Relaxed structures: Tc3Sc on amorphous Al2O3

The learned potential PET-MAD made the oxide and the electrode by melting and quenching. DFT then relaxed the atoms toward forces of 0.1 eV/Å.

A periodic stack of oxide and electrode (Al58O87Sc18Tc53), relaxed in r2SCAN:
216
Lattice="10.5 0 0 0 10.5 0 0 0 26.3221" pbc="T T T"
O 9.843 9.752 0.044
Al 5.946 7.231 0.249
O 7.418 8.302 0.166
Al 9.934 3.284 0.401
O 1.779 5.774 0.55
O 6.82 5.8 0.849
Al 0.154 6.221 0.774
O 9.073 1.758 0.985
O 4.438 1.619 1.146
Al 7.27 1.624 1.238
O 1.192 2.969 1.158
O 6.532 3.264 1.231
O 4.009 4.458 1.179
O 2.315 9.316 1.324
Al 4.862 10.384 1.374
Al 9.84 0.218 1.522
O 9.84 4.793 1.526
O 6.591 10.444 1.504
O 5.525 8.105 1.803
Al 4.912 3.12 1.929
Al 2.631 5.258 1.949
Al 7.344 8.868 1.889
O 0.169 7.445 2.138
O 0.754 0.77 2.359
Al 1.764 8.111 2.485
Al 7.049 5.766 2.617
O 3.014 6.899 2.673
O 8.762 9.778 2.666
Al 2.348 0.091 2.839
O 7.888 7.343 2.836
Al 1.211 2.543 2.891
O 4.157 10.194 2.971
O 7.494 1.727 3.063
Al 4.652 7.312 3.17
O 7.881 4.417 3.335
Al 9.623 4.459 3.296
O 1.959 4.438 3.385
O 5.507 5.806 3.435
O 2.661 1.729 3.527
Al 9.509 7.447 3.523
O 5.302 3.196 3.643
O 10.278 2.965 3.918
O 1.646 9.26 3.86
Al 8.15 0.444 4.079
Al 7.064 3.067 4.21
O 9.908 5.865 4.245
Al 5.007 10.041 4.542
O 4.788 8.292 4.607
Al 4.918 4.544 4.837
O 9.745 0.354 4.912
O 6.721 10.251 4.883
Al 2.318 4.886 5.14
O 10.019 8.105 5.069
Al 0.451 9.578 5.232
Al 2.993 1.903 5.262
O 3.763 5.947 5.272
O 8.048 2.106 5.426
O 3.479 3.566 5.491
Al 9.948 2.046 5.632
O 6.487 4.246 5.629
O 3.967 0.433 5.672
O 1.309 1.917 5.818
Al 10.152 6.49 6.005
Al 4.523 7.33 6.073
O 1.196 5.608 6.267
O 8.641 6.199 6.792
O 5.991 6.759 6.759
O 1.156 9.711 6.793
Al 7.079 5.386 7.046
Sc 7.255 0.378 7.054
O 3.926 8.447 7.246
Tc 7.432 2.923 7.374
Al 4.133 10.23 7.49
Sc 1.28 1.084 7.67
Sc 1.625 5.632 8.44
Sc 0.748 8.801 8.611
Tc 5.008 1.812 8.75
Tc 9.312 3.936 8.693
Tc 9.057 7.228 8.693
Sc 5.882 7.368 8.743
Tc 9.387 1.427 8.792
Tc 5.798 4.304 9.214
Tc 8.446 9.636 9.293
Tc 3.351 8.536 9.437
Tc 1.041 3.222 9.54
Tc 2.951 0.621 9.683
Tc 7.172 2.068 9.728
Tc 5.935 9.999 9.699
Tc 3.494 3.39 9.873
Tc 7.781 5.262 10.101
Tc 3.888 5.827 10.441
Tc 0.433 0.589 10.553
Tc 10.176 6.098 10.619
Tc 7.644 7.845 10.971
Tc 1.942 7.431 11.099
Tc 10.052 8.85 11.231
Tc 4.888 8.479 11.334
Tc 4.828 1.244 11.391
Sc 9.649 3.167 11.513
Tc 1.716 4.718 11.46
Tc 5.922 5.992 11.746
Tc 2.152 2.023 11.818
Sc 7.693 0.278 11.899
Tc 6.759 3.365 11.887
Tc 2.582 9.688 11.914
Tc 8.612 5.765 12.619
Sc 4.126 3.802 12.753
Sc 0.17 0.45 13.445
Tc 0.616 5.777 13.407
Sc 3.486 6.772 13.362
Tc 0.784 8.22 13.412
Tc 5.059 9.882 13.442
Tc 8.75 8.626 13.472
Tc 6.435 7.781 13.59
Tc 5.844 1.843 13.829
Tc 8.317 2.566 13.782
Tc 3.273 1.233 13.974
Sc 1.358 3.242 14.323
Sc 6.522 5.039 14.516
Tc 2.894 9.322 14.683
Tc 7.694 0.184 14.782
Tc 9.303 4.331 15.036
Tc 9.356 6.848 15.03
Tc 4.867 7.592 15.523
Tc 1.641 7.393 15.616
Tc 4.574 3.1 15.721
Tc 9.829 9.476 15.83
Tc 1.427 0.27 15.96
Tc 9.938 1.763 15.986
Tc 7.154 2.622 16.069
Tc 3.293 5.212 16.106
Sc 5.021 0.312 16.212
Tc 0.812 5.135 16.402
Sc 7.279 8.134 16.458
Tc 5.654 5.387 17.009
Tc 8.269 0.667 17.19
Tc 8.079 5.46 17.236
Sc 2.244 2.562 17.262
Tc 9.908 3.69 17.529
Sc 3.327 7.894 17.573
Sc 10.162 7.564 17.853
Sc 6.648 3.098 18.682
Al 3.766 4.649 18.696
O 2.782 3.171 19.149
O 8.161 1.689 19.375
O 3.801 8.355 19.53
Al 8.734 4.929 19.638
O 6.784 9.58 19.647
O 9.52 8.266 19.867
O 9.989 3.575 19.988
O 1.385 6.981 19.99
Al 7.779 8.051 19.973
O 7.125 4.397 20.278
O 6.161 7.248 20.325
Al 5.29 8.821 20.269
Al 7.145 0.656 20.381
O 0.711 1.333 20.51
O 4.109 5.194 20.47
Al 1.912 2.729 20.567
Al 5.851 5.546 20.621
Al 9.506 1.911 20.691
O 5.806 1.681 20.775
Al 2.722 7.735 20.759
Al 10.448 7.215 20.915
O 9.51 5.753 21.06
O 8.586 0.429 21.454
O 1.992 9.168 21.535
O 2.905 1.568 21.559
Al 1.613 0.379 21.683
O 1.725 4.17 21.651
O 4.885 9.747 21.659
Al 10.398 4.324 21.761
O 7.78 8.257 21.902
Al 4.577 1.812 22.028
Al 3.288 4.977 22.21
O 9.804 2.73 22.291
O 3.225 6.92 22.266
O 4.555 3.551 22.506
O 6.193 5.668 22.471
O 0.234 7.427 22.733
Al 8.41 9.707 22.679
Al 6.809 7.234 23.008
Al 1.373 8.722 23.146
Al 6.036 4.099 23.305
Al 5.333 9.834 23.303
O 0.889 10.466 23.259
O 7.333 2.945 23.414
O 9.947 4.849 23.462
O 7.005 10.321 23.565
O 4.706 0.992 23.702
O 5.359 8.082 23.729
Al 9.716 6.466 23.927
Al 9.383 3.177 24.012
O 3.311 5.345 24.05
Al 3.777 7.115 24.09
O 9.405 9.268 24.055
O 8.047 7.019 24.228
Al 7.354 1.411 24.272
O 9.088 1.368 24.466
O 2.485 8.47 24.539
Al 10.361 0.194 24.787
O 5.707 4.376 25.046
O 0.358 3.033 25.164
O 3.423 2.869 25.41
Al 4.651 1.493 25.522
Al 8.874 8.376 25.508
O 1.544 0.606 25.644
O 8.577 3.876 25.646
Al 3.992 4.738 25.598
O 10.063 6.996 25.64
O 6.456 1.524 25.755
O 4.502 6.681 25.761
Al 1.796 2.386 25.887
Al 2.567 9.665 25.922
O 4.263 10.172 25.988
Al 7.005 4.303 26.23

A periodic stack of oxide and electrode (Al58O87Sc18Tc53), relaxed in r2SCAN:
216
Lattice="10.5 0 0 0 10.5 0 0 0 26.8444" pbc="T T T"
O 6.307 8.381 0.005
Al 2.309 5.894 0.31
O 5.675 3.225 0.441
Al 10.388 0.471 0.575
O 3.021 4.099 0.641
O 8.454 4.612 0.596
O 3.535 1.237 0.674
Al 5.308 1.524 0.714
O 5.725 5.718 0.723
Al 2.351 2.523 0.938
Al 3.068 10.005 0.921
O 1.25 9.828 0.979
O 0.625 5.926 1.087
Al 6.78 4.392 1.245
Al 5.197 7.415 1.315
Al 0.608 7.907 1.254
O 9.29 8.076 1.256
O 3.482 6.708 1.527
Al 9.642 5.328 1.734
O 4.4 9.282 1.815
O 9.699 1.181 2.022
O 5.613 1.121 2.401
O 1.862 2.369 2.645
O 7.534 9.783 2.718
O 8.499 6.215 2.775
O 6.131 7.712 2.786
O 6.949 3.789 2.903
O 10.246 4.117 2.865
O 1.3 7.752 2.917
Al 0.069 2.4 2.983
Al 5.757 9.701 3.013
Al 8.236 8.112 3.109
Al 2.74 6.688 3.162
Al 8.78 0.376 3.512
Al 6.037 2.346 3.597
O 2.249 5.035 3.569
O 9.675 9.222 3.764
Al 2.684 3.376 3.946
Al 7.745 5.13 3.989
O 7.349 1.436 4.369
O 9.848 1.665 4.387
O 3.856 7.218 4.378
O 4.332 2.751 4.453
Al 0.485 4.944 4.461
Al 0.527 8.279 4.539
Al 5.725 7.349 4.606
O 6.161 5.504 4.656
O 7.604 7.629 4.789
O 5.498 9.33 4.778
O 9.183 4.884 5.01
O 1.258 3.344 5.077
O 0.773 6.537 5.212
O 1.972 8.929 5.41
Al 0.138 2.17 5.886
Al 3.417 7.757 6.049
Al 7.37 1.751 6.146
O 9.897 8.311 6.166
O 0.634 0.54 6.263
Al 4.364 2.356 6.339
O 7.271 3.539 6.296
O 5.686 1.189 6.423
Al 5.99 5.029 6.365
O 5.138 6.958 6.479
Al 8.078 7.801 6.472
Al 5.604 9.843 6.58
Al 2.232 10.313 6.566
Al 8.747 4.61 6.71
O 8.499 0.598 6.844
O 2.942 1.49 6.901
O 3.832 9.37 6.942
O 4.726 3.941 7.014
Al 9.912 9.958 7.039
O 9.839 3.18 7.074
O 7.47 5.947 7.085
Al 0.641 7.082 7.062
O 2.438 6.964 7.343
O 10.016 5.733 7.638
Sc 6.006 7.1 8.438
Tc 7.572 9.453 8.367
Sc 10.432 4.01 8.909
Sc 2.308 1.785 9.038
Sc 3.088 8.981 8.972
Tc 4.349 4.223 9.178
Tc 3.021 6.085 9.223
Tc 9.4 0.773 9.304
Sc 9.103 6.877 9.263
Tc 0.196 9.22 9.306
Tc 5.72 9.739 9.864
Tc 1.909 4.288 10.633
Sc 6.659 2.055 10.79
Tc 1.539 7.293 10.773
Tc 5.696 5.19 10.893
Tc 4.44 7.483 10.864
Tc 1.309 0.006 11.026
Tc 3.848 0.654 10.958
Tc 8.084 4.638 10.971
Tc 7.18 7.699 11.018
Tc 8.289 10.161 11.069
Sc 10.051 2.179 11.44
Tc 10.322 5.485 11.424
Tc 3.781 3.059 11.564
Tc 9.933 8.225 11.61
Tc 5.731 9.597 12.255
Sc 3.368 5.771 12.71
Sc 2.793 9.113 12.82
Tc 2.029 1.384 13.068
Tc 10.228 10.228 13.067
Tc 5.909 3.683 13.215
Tc 8.505 3.72 13.215
Tc 6.222 6.341 13.2
Tc 8.712 6.321 13.23
Tc 7.621 1.137 13.265
Tc 4.836 1.273 13.34
Sc 0.898 4.044 13.432
Tc 7.908 8.689 13.364
Sc 0.535 7.288 14.075
Tc 4.864 8.134 14.143
Tc 9.912 1.798 14.449
Tc 3.497 3.351 14.363
Tc 6.262 10.164 14.862
Tc 7.429 5.146 15.222
Tc 4.704 5.352 15.172
Tc 8.804 9.718 15.398
Sc 1.089 9.977 15.493
Tc 3.222 1.039 15.613
Tc 7.83 2.715 15.643
Tc 2.913 7.547 15.604
Tc 5.527 2.077 15.734
Tc 1.226 2.55 15.806
Tc 9.852 4.753 15.771
Tc 2.138 5.183 15.753
Tc 9.145 7.323 15.988
Sc 6.41 7.597 16.289
Tc 4.534 9.81 16.574
Tc 9.462 0.936 16.924
Tc 3.462 3.348 17.115
Tc 5.798 4.363 17.159
Tc 7.084 0.569 17.283
Tc 0.618 6.85 17.255
Tc 2.733 8.837 17.652
Tc 9.664 3.197 17.757
Tc 1.213 4.462 18.051
Sc 8.261 5.625 18.124
Sc 3.434 6.087 18.067
Tc 7.393 2.75 18.311
Sc 10.256 9.203 18.302
Sc 1.543 1.206 18.36
Sc 4.819 1.485 18.576
O 1.662 9.842 19.346
O 3.349 7.726 19.376
O 0.261 2.234 19.643
Al 5.185 4.151 19.552
Al 9.175 1.225 19.769
Al 0.371 6.456 19.991
O 6.313 7.074 20.004
O 9.356 9.922 20.08
O 1.264 4.878 20.328
O 4.941 2.562 20.394
O 4.099 5.381 20.443
Al 4.661 7.195 20.465
Al 2.41 8.843 20.62
O 9.147 7.027 20.819
Al 0.17 3.215 21.159
O 1.348 7.488 21.238
Al 9.129 8.771 21.321
Al 2.776 4.446 21.38
Al 7.362 6.874 21.36
O 4.119 8.569 21.501
O 9.261 1.804 21.572
O 1.837 2.903 21.743
O 6.439 0.709 21.87
Al 5.22 2.134 22.107
O 7.519 8.554 22.074
O 2.088 9.944 22.124
O 9.956 4.359 22.253
Al 7.826 1.676 22.538
O 6.629 5.818 22.466
O 4.041 3.512 22.633
O 9.947 9.264 22.792
O 3.98 0.956 22.934
O 6.701 2.963 22.935
O 2.614 5.494 22.88
Al 1.763 6.997 22.891
Al 3.754 9.578 22.914
Al 6.719 9.832 22.945
Al 2.7 2.202 23.105
Al 0.796 10.316 23.237
Al 6.666 4.6 23.656
Al 9.874 5.115 23.741
O 1.077 1.429 23.841
O 0.198 6.735 23.79
O 2.818 8.136 23.809
O 7.828 0.41 23.92
O 5.346 9.376 23.978
Al 3.597 4.624 24.135
Al 9.933 8.283 24.303
O 8.23 4.91 24.499
O 2.63 3.166 24.677
O 5.301 4.513 24.822
O 0.765 9.406 24.839
Al 1.019 2.645 25.14
O -0.001 4.088 25.15
O 8.569 7.995 25.241
Al 2.23 8.568 25.392
Al 7.798 0.82 25.64
O 3.327 5.669 25.671
Al 8.843 3.965 25.846
Al 5.351 9.452 25.761
O 8.425 2.35 25.854
O 3.597 9.433 26.119
O 6.097 0.534 26.267
Al 4.632 4.649 26.542
O 1.638 7.554 26.63
O 8.892 10.3 26.616
O 0.923 1.923 26.788
Al 8.195 8.587 26.805

A periodic stack of oxide and electrode (Al58O87Sc18Tc53), relaxed in r2SCAN:
216
Lattice="10.5 0 0 0 10.5 0 0 0 27.0463" pbc="T T T"
O 3.807 5.558 0.001
O 6.653 4.424 0.196
O 7.522 8.702 0.307
O 0.334 1.82 0.352
Al 0.554 3.612 0.433
Al 4.964 4.322 0.359
O 4.634 8.024 0.358
Al 5.207 1.51 0.825
Al 2.278 5.551 1.011
O 10.22 9.603 0.995
O 9.49 4.079 1.199
Al 7.719 3.651 1.293
O 6.862 2.002 1.595
O 2.025 3.839 1.599
Al 10.415 7.945 1.629
Al 0.197 0.644 1.727
O 0.713 6.308 1.752
Al 4.281 7.765 2.042
Al 7.368 8.106 2.017
O 4.086 1.593 2.231
O 4.76 4.238 2.212
O 8.845 7.179 2.17
O 3.028 6.55 2.344
Al 9.426 5.471 2.422
O 5.952 7.045 2.369
Al 3.324 3.159 2.616
O 3.868 9.272 2.611
O 9.262 1.006 2.708
O 7.663 4.748 2.739
O 1.556 0.694 2.765
Al 7.513 0.839 2.776
Al 6 5.343 2.934
Al 3.18 0.22 3.073
O 7.199 9.576 3.091
Al 1.486 6.595 3.445
O 0.584 8.158 3.478
O 10.499 5.379 3.857
O 2.832 3.037 4.343
Al 9.359 1.037 4.507
O 7.551 1.439 4.486
O 5.608 5.534 4.645
O 3.814 0.408 4.764
O 2.486 6.32 4.878
O 10.299 2.322 4.974
Al 7.479 9.266 4.952
O 9.216 9.828 5.053
O 7.616 7.589 5.232
O 4.736 8.091 5.197
Al 0.18 8.694 5.176
Al 1.297 2.946 5.329
Al 4.19 6.488 5.283
Al 3.632 1.944 5.571
Al 10.08 5.399 5.551
Al 7.034 6.04 5.616
O 8.418 4.917 5.743
Al 4.553 9.651 5.822
O 1.379 9.657 5.925
O 6.31 10.247 5.986
Al 6.654 1.593 6.056
O 0.075 7.052 6.088
O 5.09 2.315 6.343
O 0.93 4.388 6.296
O 2.133 1.884 6.561
O 3.93 5.917 6.932
Sc 1.926 6.135 6.937
O 7.583 2.61 7.158
Al 1.92 0.047 7.321
O 6.608 5.649 7.308
O 3.767 9.863 7.419
Al 8.051 4.349 7.463
Sc 1.148 3.236 8.389
Al 4.947 5.66 8.362
Tc 10.167 6.694 8.362
Sc 7.498 7.14 8.642
Tc 4.528 2.634 8.895
Sc 5.497 10.224 8.941
Sc 7.526 2.237 9.217
Sc 2.938 8.585 9.213
Tc 0.411 9.619 9.512
Tc 9.427 4.576 9.607
Tc 8.395 9.886 9.686
Tc 1.324 5.881 9.895
Tc 2.857 1.28 9.961
Tc 10.14 1.431 10.003
Tc 5.477 7.443 10.209
Tc 3.033 3.944 10.492
Tc 9.611 7.497 10.546
Tc 5.642 4.572 10.617
Tc 3.618 6.488 11.141
Tc 5.139 2.1 11.238
Tc 7.522 5.859 11.175
Tc 0.864 3.098 11.397
Tc 7.234 8.683 11.387
Tc 1.457 0.209 11.526
Tc 1.376 7.947 11.579
Tc 7.123 0.946 11.736
Tc 8.887 2.821 11.765
Sc 4.315 9.739 11.825
Tc 9.878 5.357 12.037
Sc 9.516 9.945 12.301
Tc 1.867 5.147 12.576
Tc 4.439 4.311 12.885
Sc 2.903 2.099 13.264
Tc 8.479 7.252 13.333
Sc 5.714 6.84 13.412
Tc 3.083 7.193 13.535
Sc 7.266 4.139 13.572
Tc 1.624 9.403 13.64
Tc 5.612 1.587 13.84
Tc 6.96 9.607 13.75
Tc 0.179 1.566 13.914
Tc 0.498 6.942 14.006
Tc 10.359 4.027 14.104
Tc 8.278 1.45 14.205
Sc 4.249 9.558 14.787
Tc 2.451 5.13 14.999
Sc 9.548 9.203 15.305
Tc 4.658 3.997 15.366
Tc 1.695 0.286 15.527
Tc 8.587 6.309 15.617
Tc 1.586 2.928 15.886
Tc 4.427 6.882 16.048
Tc 6.645 0.049 16.108
Tc 8.874 3.785 16.059
Tc 2 7.711 16.134
Tc 6.562 8.001 16.093
Tc 4.137 1.598 16.158
Tc 6.663 2.488 16.206
Tc 6.465 5.228 16.589
Tc 0.431 5.561 16.553
Sc 9.407 1.279 16.894
Tc 8.95 7.804 17.53
Tc 1.074 9.328 17.539
Tc 2.31 1.162 17.682
Sc 3.017 4.847 17.724
Sc 4.17 9.238 17.822
Tc 0.575 3.466 17.913
Tc 7.237 9.501 18.155
Al 6.746 3.488 18.546
Sc 8.873 5.277 18.617
Tc 0.596 7.113 18.568
Sc 6.151 6.862 18.964
O 8.235 3.69 19.65
O 4.355 8.001 19.705
O 5.678 10.352 19.656
O 5.698 2.87 19.914
O 3.123 4.962 19.869
O 0.437 2.605 20.191
Al 1.404 9.115 20.311
Al 1.666 3.958 20.395
O 7.686 6.286 20.428
Al 6.344 1.283 20.457
Al 3.516 6.602 20.52
O 1.77 7.25 20.452
Al 9.107 7.413 20.485
O 2.845 10.289 20.476
O 0.293 0.056 20.642
O 8.157 1.309 20.647
O 2.935 2.618 20.58
O 8.32 8.976 20.624
Al 4.46 9.547 20.647
Al 9.238 2.777 20.738
Al 4.354 3.778 20.712
O 5.208 5.651 20.664
Al 1.741 1.294 20.82
Al 9.094 10.391 21.139
Al 6.613 5.681 21.758
O 5.724 1.191 22.092
O 9.902 6.941 22.052
O 1.296 8.906 22.243
O 1.676 4.402 22.267
O 3.181 6.706 22.3
Al 1.256 7.133 22.302
O 4.866 9.102 22.252
O 9.704 3.179 22.39
O 4.487 3.849 22.527
O 6.987 4.094 22.508
O 1.453 1.359 22.612
O 9.336 0.074 22.907
O 6.258 7.01 22.916
Al 0.621 10.315 23.04
Al 5.836 2.676 23.143
Al 0.961 2.977 23.341
Al 4.426 7.624 23.329
Al 3.197 4.788 23.391
Al 8.441 3.67 23.521
Al 5.108 10.488 23.466
Al 9.521 6.637 23.781
O 7.508 2.204 24.041
O 0.794 6.709 24.094
Al 6.994 8.128 24.092
O 6.782 9.935 24.051
Al 8.195 0.561 24.226
O 4.768 1.61 24.269
O 8.864 5.149 24.261
O 3.858 9.332 24.343
O 3.952 6.157 24.444
O 2.588 3.429 24.451
O 8.645 7.982 24.627
O 0.068 2.409 24.765
O 0.848 9.955 24.765
Al 3.479 2.154 25.344
O 5.723 7.858 25.285
Al 2.483 9.589 25.379
O 9.1 0.14 25.721
Al 0.374 1.007 25.744
Al 0.982 6.752 25.843
O 2.446 0.825 25.935
Al 4.101 7.007 26.014
O 2.41 7.852 26.055
Al 9.125 8.946 26.383
O 1.182 5.123 26.613
O 10.211 7.574 26.74
Al 5.878 9.013 26.668
O 4.417 2.751 26.817
O 5.506 0.138 26.951

A periodic stack of oxide and electrode (Al58O87Sc18Tc53), relaxed in r2SCAN:
216
Lattice="10.5 0 0 0 10.5 0 0 0 27.638" pbc="T T T"
Al 1.943 8.445 0.046
O 4.959 2.992 0.18
Al 4.069 1.468 0.268
O 8.335 9.83 0.27
Al 9.704 5.438 0.439
O 6.031 7.747 0.49
O 9.163 3.72 0.617
Al 2.452 5.798 0.614
O 5.445 0.167 0.667
Al 6.539 3.44 0.786
Al 4.793 9.028 0.807
Al 10.216 9.794 0.911
O 10.247 1.024 1.047
O 8.522 6.507 0.964
Al 7.144 0.27 1.145
O 7.472 1.985 1.091
O 1.577 9.789 1.149
O 0.785 5.331 1.16
O 2.767 7.384 1.435
Al 1.596 1.107 1.61
Al 6.979 6.632 1.629
O 6.136 4.975 1.738
Al 9.327 2.322 1.796
O 3.418 1.552 2.075
O 2.97 4.808 2.174
O 9.925 8.886 2.386
O 0.705 2.732 2.51
O 4.462 9.138 2.574
Al 1.26 4.427 2.668
Al 4.609 4.99 2.807
O 7.241 9.979 2.817
Al 3.406 7.769 2.996
O 8.634 2.007 3.349
O 7.384 7.358 3.255
O 1.257 0.398 3.393
O 4.79 6.672 3.35
Al 8.514 8.771 3.441
Al 4.01 2.163 3.623
Al 0.693 9.267 3.635
Al 5.637 9.879 3.688
O 4.883 3.709 3.949
O 5.464 1.105 3.988
O 2.08 8.182 4.105
Al 0.867 1.912 4.202
O 0.466 4.775 4.151
Al 7.296 1.578 4.358
Al 6.134 7.124 4.531
O 2.501 2.654 4.552
O 9.801 8.972 4.763
O 5.779 8.777 5.047
O 2.972 5.693 5.108
O 7.045 2.979 5.357
O 7.704 0.323 5.549
O 10.456 1.535 5.57
O 6.164 5.748 5.582
Al 2.204 7.147 5.63
Al 2.687 4.087 5.704
Al 5.641 4.018 5.754
Al 0.053 5.168 5.78
O 0.462 6.916 6.072
O 8.025 7.552 6.114
Al 9.234 0.733 6.438
O 8.919 4.907 6.376
Al 9.697 8.158 6.406
O 4.134 3.459 6.54
Al 8.095 3.384 6.739
O 1.305 4.382 6.8
O 3.175 7.932 6.846
Sc 7.03 9.25 6.898
Al 7.44 5.998 6.982
O 9.171 9.652 7.304
O 6.677 4.192 7.427
O 8.739 2.018 7.549
O 2.332 0.452 7.616
Sc 3.505 2.053 8.031
Al 2.63 9.193 8.002
Sc 4.556 7.143 8.419
Sc 1.324 5.15 8.806
Al 1.289 0.562 9.187
Sc 6.325 3.931 9.421
Tc 7.301 6.886 9.413
Sc 9.108 9.672 9.496
Tc 9.491 2.044 9.562
Tc 0.978 8.296 9.787
Tc 6.667 1.197 9.882
Tc 6.468 9.092 9.883
Tc 4.255 9.82 9.918
Tc 9.585 6.815 10.269
Tc 4.268 1.825 10.459
Tc 1.86 2.804 10.509
Tc 3.621 4.506 10.488
Tc 9.909 4.147 10.586
Tc 2.989 7.386 10.641
Tc 5.508 6.259 10.948
Tc 7.853 5.053 11.511
Tc 0.239 0.97 11.592
Tc 2.43 10.001 11.553
Tc 8.314 2.196 11.727
Tc 1.237 5.579 11.672
Tc 6.465 0.081 12.021
Tc 7.809 8.024 12.049
Tc 10.426 8.678 12.025
Tc 4.841 8.459 12.339
Sc 5.635 3.416 12.446
Tc 3.649 5.898 12.758
Tc 4.226 0.814 12.877
Tc 0.405 3.12 12.892
Tc 2.8 3.337 12.862
Tc 9.565 5.967 12.925
Tc 8.846 10.391 12.993
Tc 2.131 8.064 13.152
Sc 6.485 6.137 13.716
Tc 8.358 3.832 13.94
Sc 1.622 0.311 14.088
Tc 6.734 8.829 14.291
Sc 6.786 1.383 14.412
Tc 9.684 1.682 14.523
Sc 1.386 5.594 14.599
Sc 9.806 8.286 14.676
Tc 4.275 9.717 14.69
Tc 4.217 2.175 14.938
Tc 4.151 7.224 14.92
Tc 3.979 4.614 14.986
Tc 1.581 2.802 15.529
Tc 8.899 5.648 15.552
Tc 6.437 3.946 15.659
Tc 2.028 8.476 15.756
Tc 8.285 10.225 16.014
Tc 7.043 7.226 16.203
Tc 0.195 0.235 16.503
Tc 8.76 2.733 16.62
Tc 5.906 10.31 16.552
Tc 0.196 4.21 16.898
Sc 3.237 0.767 17.027
Tc 5.283 5.647 17.04
Tc 2.567 6.325 17.007
Tc 0.151 6.889 17.035
Tc 6.328 2.138 17.239
Tc 3.105 3.739 17.229
Tc 8.827 8.358 17.448
Sc 4.68 8.181 17.599
Sc 8.09 5.217 18.301
Sc 1.072 9.001 18.401
Sc 0.802 2.172 18.485
Tc 5.061 3.746 18.521
Sc 8.525 0.491 18.656
Al 0.411 4.779 19.487
Al 9.488 7.526 19.796
O 9.417 5.726 19.962
O 1.856 5.409 20.195
O 0.297 3.038 20.292
O 0.566 8.38 20.316
O 4.582 3.885 20.606
O 9.225 0.612 20.732
O 2.699 1.196 21.103
O 6.859 5.88 21.342
O 8.61 8.176 21.336
Al 9.695 2.226 21.397
Al 3.481 2.733 21.383
Al 5.334 5.059 21.659
Al 2.555 5.585 21.694
Al 1.408 8.426 21.811
O 8.525 3.37 21.876
Al 9.212 9.762 21.888
O 3.089 9.018 21.962
O 4.163 6.329 22.107
Al 7.394 7.314 22.243
Al 3.608 0.273 22.273
Al 7.762 4.721 22.443
O 2.733 3.953 22.508
O 1.563 6.813 22.547
O 4.482 1.887 22.652
O 0.272 9.402 22.796
O 6.065 8.26 22.884
O 6.156 4.09 22.979
Al 4.26 7.992 22.973
O 8 10.136 23.137
O 10.003 1.706 23.159
O 8.165 6.168 23.48
O 4.54 10.075 23.64
Al 5.625 2.583 23.8
O 0.038 4.726 23.949
Al 6.346 9.906 23.886
Al 1.063 6.13 24.083
Al 8.607 1.045 24.246
O 6.775 1.334 24.331
Al 0.033 3.014 24.258
Al 2.927 3.776 24.275
O 3.614 7.915 24.645
Al 0.387 9.303 24.586
O 2.569 5.436 24.669
O 0.02 7.458 24.687
O 1.712 2.577 24.848
O 4.534 3.458 24.968
Al 9.056 6.445 24.997
O 1.841 10.113 25.182
O 9.43 10.171 25.221
O 9.155 2.545 25.344
Al 4.021 9.601 25.435
O 5.909 9.176 25.533
O 5.343 6.195 25.823
Al 3.467 6.5 25.811
Al 2.25 1.193 25.909
O 8.033 7.633 25.878
O 3.979 0.832 26.069
O 9.394 5.266 26.284
Al 6.289 7.602 26.284
Al 8.594 3.686 26.536
Al 5.073 4.353 26.463
Al 8.933 9.028 26.494
O 6.892 4.045 26.745
O 1.985 6.908 26.788
O 3.617 5.128 27.118
O 0.053 8.719 27.148
O 3.641 8.923 27.123
O 2.211 1.661 27.594
